Relaxed structures from a DFT study of interstitial O at the asymmetric 53° grain boundary (12 -10 -2 3)/(-4 -6 10 13) in hcp Ru

They can include metastable forms and reference structures, such as a clean host or a free molecule. Learned potentials proposed many of the starting structures, and made any amorphous part.

The boundary with its guests taken out again (Ru286), relaxed in r2SCAN:
286
Lattice="11.129 0 -0.0111 1.6223 11.665 -0.0027 -3.8228 6.0113 30.2299" pbc="T T T"
Ru 1.307 0.129 0.119
Ru 9.812 6.754 0.093
Ru 8.185 1.976 0.27
Ru 1.295 7.015 0.345
Ru 10.804 2.24 0.524
Ru 8.175 8.871 0.522
Ru 6.546 4.09 0.677
Ru 10.783 9.121 0.755
Ru 9.16 4.345 0.916
Ru 6.523 10.978 0.922
Ru 4.903 6.186 1.131
Ru 9.146 11.231 1.185
Ru 3.267 1.408 1.305
Ru 7.527 6.457 1.371
Ru 5.877 1.679 1.562
Ru 3.246 8.321 1.576
Ru 1.656 3.531 1.736
Ru 5.87 8.577 1.78
Ru 4.285 3.76 1.978
Ru 1.611 10.411 1.966
Ru 11.129 5.642 2.172
Ru 4.231 10.676 2.241
Ru 9.502 0.843 2.346
Ru 2.617 5.906 2.442
Ru 0.991 1.12 2.601
Ru 9.501 7.748 2.632
Ru 7.839 2.966 2.774
Ru 0.97 8.011 2.866
Ru 10.483 3.248 3.004
Ru 7.842 9.856 3.036
Ru 6.256 5.044 3.209
Ru 10.463 10.109 3.281
Ru 8.875 5.293 3.422
Ru 6.191 11.966 3.447
Ru 4.576 7.19 3.624
Ru 8.774 12.226 3.618
Ru 2.957 2.361 3.801
Ru 7.171 7.489 3.814
Ru 5.58 2.622 4.082
Ru 2.889 9.28 4.111
Ru 1.34 4.501 4.27
Ru 5.531 9.539 4.314
Ru 3.995 4.778 4.399
Ru 1.263 11.39 4.396
Ru 9.13 1.865 4.675
Ru 10.877 6.621 4.707
Ru 3.855 11.647 4.749
Ru 0.643 2.119 5.013
Ru 2.294 6.863 4.952
Ru 9.146 8.779 5.104
Ru 7.555 3.874 5.356
Ru 0.603 9.007 5.529
Ru 7.453 10.862 5.506
Ru 10.186 4.208 5.577
Ru 5.935 6.059 5.644
Ru 8.507 6.362 5.639
Ru 10.011 11.173 5.667
Ru 4.247 1.24 5.943
Ru 4.246 8.1 6.041
Ru 2.837 3.344 6.154
Ru 6.933 8.517 6.511
Ru 5.383 3.53 6.669
Ru 2.061 12.063 6.731
Ru 3.771 5.563 6.826
Ru 5.009 10.401 6.785
Ru 8.446 13.013 6.817
Ru 1.221 5.275 6.882
Ru 9.36 1.861 7.028
Ru 2.444 9.625 7.248
Ru 10.133 6.356 7.426
Ru 7.51 5.967 7.762
Ru 11.222 10.81 7.755
Ru 1.575 2.418 7.86
Ru 8.554 10.514 7.853
Ru 5.286 7.222 8.101
Ru -0.649 3.842 8.164
Ru 2.589 7.158 8.223
Ru 7.808 3.516 8.275
Ru 6.327 11.889 8.342
Ru 0.313 8.358 8.427
Ru 3.667 11.647 8.602
Ru 5.509 4.772 8.848
Ru 8.797 8.077 8.768
Ru 2.897 4.5 8.988
Ru 6.561 9.37 9.089
Ru 9.816 12.58 9.138
Ru 1.288 12.826 9.062
Ru 0.703 5.787 9.434
Ru 3.962 9.095 9.39
Ru 5.921 2.224 9.484
Ru 9.211 5.491 9.692
Ru 3.274 1.99 9.806
Ru 1.71 10.331 9.809
Ru 10.205 10.046 10.005
Ru 6.9 6.778 10.09
Ru 0.987 3.232 10.224
Ru 4.235 6.53 10.304
Ru 7.885 11.308 10.374
Ru 9.477 2.959 10.451
Ru 1.963 7.805 10.634
Ru 5.289 11.078 10.653
Ru 7.207 4.214 10.841
Ru 10.476 7.528 10.849
Ru 4.608 3.942 11.082
Ru 2.967 12.339 11.075
Ru 8.201 8.792 11.219
Ru 0.347 12.051 11.306
Ru 2.31 5.215 11.473
Ru 5.581 8.54 11.496
Ru 9.169 13.329 11.603
Ru -0.306 4.965 11.735
Ru 3.323 9.785 11.858
Ru 6.563 13.078 11.888
Ru 8.542 6.228 12.111
Ru 0.675 9.527 12.12
Ru 2.65 2.67 12.286
Ru 5.918 5.963 12.347
Ru 9.509 10.779 12.496
Ru 1.644 14.08 12.536
Ru 3.619 7.24 12.721
Ru 6.909 10.53 12.723
Ru 8.867 3.668 12.91
Ru 0.999 6.976 12.955
Ru 4.618 11.791 13.117
Ru 6.243 3.42 13.154
Ru 9.84 8.24 13.324
Ru 1.986 11.524 13.365
Ru 3.951 4.681 13.552
Ru 7.219 7.983 13.569
Ru -0.322 12.795 13.748
Ru 1.35 4.414 13.786
Ru 4.938 9.243 13.954
Ru 8.209 12.539 13.967
Ru -0.947 5.682 14.178
Ru 2.315 8.983 14.197
Ru 7.566 5.424 14.415
Ru 5.917 13.797 14.354
Ru 0.026 10.24 14.575
Ru 3.289 13.537 14.614
Ru 5.262 6.686 14.794
Ru 8.538 9.982 14.82
Ru -0.619 3.135 14.991
Ru 2.643 6.429 15.033
Ru 6.255 11.244 15.194
Ru 9.517 14.538 15.235
Ru 0.36 7.691 15.407
Ru 3.636 10.987 15.433
Ru 5.609 4.137 15.613
Ru 8.873 7.433 15.652
Ru 1.332 12.249 15.811
Ru 2.982 3.876 15.873
Ru 6.583 8.69 16.029
Ru 9.846 11.991 16.049
Ru 0.69 5.134 16.26
Ru 3.961 8.431 16.273
Ru 7.548 13.259 16.441
Ru 9.221 4.879 16.479
Ru 1.679 9.691 16.658
Ru 4.948 12.993 16.675
Ru 6.912 6.149 16.862
Ru -0.942 9.433 16.903
Ru 4.28 5.882 17.11
Ru 2.655 14.253 17.073
Ru 7.899 10.697 17.272
Ru 0.031 14.006 17.317
Ru 1.989 7.143 17.504
Ru 5.279 10.433 17.505
Ru 7.255 3.594 17.691
Ru -0.61 6.894 17.73
Ru 2.98 11.71 17.88
Ru 6.249 15.004 17.94
Ru 8.224 8.147 18.107
Ru 0.356 11.445 18.116
Ru 2.336 4.596 18.338
Ru 5.575 7.889 18.369
Ru 9.205 12.709 18.491
Ru -0.27 4.345 18.624
Ru 3.317 9.133 18.73
Ru 6.588 12.459 18.753
Ru 8.551 5.623 18.921
Ru 0.697 8.881 19.008
Ru 4.29 13.731 19.145
Ru 5.932 5.334 19.152
Ru 9.552 10.145 19.367
Ru 1.691 13.46 19.386
Ru 3.61 6.595 19.574
Ru 6.935 9.869 19.592
Ru -0.579 14.714 19.776
Ru 1.013 6.365 19.852
Ru 4.663 11.143 19.923
Ru 7.912 14.442 20.003
Ru 1.999 10.895 20.137
Ru -1.307 7.627 20.222
Ru 7.189 7.343 20.418
Ru 5.625 15.684 20.421
Ru -0.313 12.183 20.534
Ru 2.978 15.45 20.743
Ru 4.936 8.579 20.836
Ru 8.196 11.886 20.792
Ru -0.918 5.094 21.089
Ru 2.338 8.304 21.137
Ru 7.61 4.848 21.165
Ru 6.001 13.173 21.239
Ru 3.39 12.901 21.379
Ru 0.101 9.596 21.459
Ru 5.231 6.027 21.625
Ru 8.585 9.316 21.799
Ru 2.572 5.784 21.885
Ru 6.309 10.515 22.004
Ru 1.091 14.158 21.951
Ru 3.612 10.451 22.126
Ru 9.547 13.831 22.063
Ru 0.344 7.159 22.374
Ru 7.324 15.255 22.366
Ru -2.324 6.864 22.472
Ru 1.389 11.706 22.464
Ru -1.234 11.318 22.801
Ru 6.455 8.049 22.979
Ru -0.461 15.812 23.199
Ru 7.678 12.399 23.344
Ru 0.452 4.66 23.41
Ru 3.889 7.272 23.442
Ru 5.128 12.11 23.4
Ru 6.838 5.61 23.495
Ru 3.515 14.144 23.558
Ru 1.966 9.157 23.716
Ru 6.062 14.33 24.073
Ru 4.652 9.574 24.186
Ru 4.651 16.433 24.284
Ru -1.113 6.501 24.56
Ru 0.391 11.311 24.587
Ru 2.963 11.614 24.582
Ru -1.288 13.465 24.65
Ru 1.445 6.811 24.721
Ru 8.296 8.666 24.697
Ru 1.343 13.799 24.87
Ru -0.247 8.894 25.123
Ru 8.256 15.554 25.213
Ru 6.605 10.811 25.275
Ru 5.043 6.026 25.478
Ru -1.978 11.053 25.519
Ru -0.231 15.808 25.552
Ru 7.635 6.284 25.83
Ru 4.904 12.895 25.827
Ru 3.367 8.135 25.912
Ru 7.558 13.172 25.956
Ru 6.009 8.393 26.116
Ru 3.319 15.051 26.144
Ru 1.728 10.184 26.413
Ru 5.941 15.312 26.425
Ru 0.124 5.447 26.609
Ru 4.322 10.484 26.603
Ru 2.708 5.707 26.779
Ru 0.023 12.381 26.804
Ru -1.565 7.565 26.945
Ru 2.642 12.629 27.017
Ru 1.056 7.817 27.19
Ru -1.585 14.426 27.222
Ru 7.928 9.662 27.36
Ru 1.059 14.707 27.453
Ru -0.603 9.925 27.595
Ru 7.908 16.553 27.626
Ru 6.282 11.768 27.785
Ru -0.603 16.831 27.88
Ru 4.668 6.997 27.985
Ru -2.231 12.031 28.055
Ru 4.613 13.913 28.249
Ru 7.287 7.262 28.261
Ru 3.028 9.096 28.446
Ru 7.242 14.142 28.49
Ru 5.653 9.353 28.65
Ru 3.021 15.994 28.665
Ru 1.372 11.217 28.855
Ru 5.631 16.266 28.921
Ru -0.248 6.442 29.042
Ru 3.996 11.487 29.095
Ru 2.376 6.695 29.304
Ru -0.262 13.328 29.311
Ru -1.884 8.553 29.472
Ru 2.353 13.584 29.55
Ru 0.723 8.802 29.704
Ru -1.906 15.433 29.703
Ru 7.603 10.658 29.882
Ru 0.714 15.697 29.957
Ru -0.914 10.919 30.134
Ru 7.591 17.544 30.108
